Relaxed surfaces of Ti2CN (P4/nmm)

Miller indices refer to the conventional cell with roughly a = 3.0 Å, c = 8.6 Å. A slab's termination, or an adsorbate's site, needn't be the most stable one. Unless it was free, the lattice is the bulk crystal's, which may come from another functional.

A (110) slab (8 C, 8 N and 16 Ti atoms), relaxed in r2SCAN:
32
Lattice="4.2745 0 0 0 8.5813 0 0 0 21.1117" pbc="T T F"
C 0 3.186 7.267
C 2.137 5.396 7.267
N 2.137 1.047 7.395
Ti 2.137 3.209 7.411
Ti 0 5.372 7.411
N 0 7.535 7.395
Ti 0 1.094 7.504
Ti 2.137 7.488 7.504
N 0 1.056 9.466
Ti 2.137 1.141 9.533
C 2.137 3.206 9.457
Ti 0 3.251 9.502
Ti 2.137 5.331 9.502
C 0 5.375 9.457
Ti 0 7.44 9.533
N 2.137 7.525 9.466
Ti 0 1.141 11.579
N 2.137 1.056 11.646
Ti 2.137 3.251 11.61
Ti 0 5.331 11.61
Ti 2.137 7.44 11.579
N 0 7.525 11.646
C 0 3.206 11.655
C 2.137 5.375 11.655
Ti 2.137 1.094 13.607
Ti 0 7.488 13.607
N 0 1.047 13.717
Ti 0 3.209 13.701
Ti 2.137 5.372 13.701
N 2.137 7.535 13.717
C 2.137 3.186 13.845
C 0 5.396 13.845

A (110) slab with H added as an adsorbate (16 C, 1 H, 16 N and 32 Ti atoms), relaxed in r2SCAN with the first 32 atoms held:
65
Lattice="8.549 0 0 0 8.5813 0 0 0 21.1117" pbc="T T F"
C 0 3.186 6.017
C 4.274 3.186 6.017
C 2.137 5.396 6.017
C 6.412 5.396 6.017
N 2.137 1.047 6.145
N 6.412 1.047 6.145
N 0 7.535 6.145
N 4.274 7.535 6.145
Ti 2.137 3.209 6.161
Ti 6.412 3.209 6.161
Ti 0 5.372 6.161
Ti 4.274 5.372 6.161
Ti 0 1.094 6.254
Ti 4.274 1.094 6.254
Ti 2.137 7.488 6.254
Ti 6.412 7.488 6.254
N 0 1.056 8.216
N 4.274 1.056 8.216
C 2.137 3.206 8.207
C 6.412 3.206 8.207
C 0 5.375 8.207
C 4.274 5.375 8.207
N 2.137 7.525 8.216
N 6.412 7.525 8.216
Ti 2.137 1.141 8.283
Ti 6.412 1.141 8.283
Ti 0 3.251 8.252
Ti 4.274 3.251 8.252
Ti 2.137 5.331 8.252
Ti 6.412 5.331 8.252
Ti 0 7.44 8.283
Ti 4.274 7.44 8.283
Ti 4.273 1.138 10.32
Ti 8.546 1.125 10.314
Ti 6.404 7.448 10.331
Ti 2.143 7.451 10.329
N 2.139 1.055 10.393
N 6.407 1.056 10.392
Ti 2.143 3.247 10.36
C 4.274 3.206 10.403
Ti 6.404 3.249 10.36
C 8.548 3.2 10.411
Ti 0.003 5.323 10.374
Ti 4.277 5.331 10.351
C 2.134 5.375 10.414
C 6.417 5.375 10.416
N 4.274 7.528 10.393
N 8.547 7.531 10.401
Ti 8.543 7.567 12.344
Ti 2.164 1.089 12.353
Ti 6.379 1.092 12.352
Ti 4.272 3.207 12.448
Ti 8.545 3.15 12.435
Ti 2.18 5.369 12.438
Ti 6.368 5.368 12.445
Ti 4.271 7.496 12.352
N 4.272 1.049 12.47
N 8.545 1.05 12.469
N 2.139 7.549 12.472
N 6.402 7.549 12.468
C 2.139 3.18 12.599
C 6.404 3.181 12.6
C 4.269 5.395 12.605
C 8.538 5.415 12.68
H 0.245 5.113 13.729
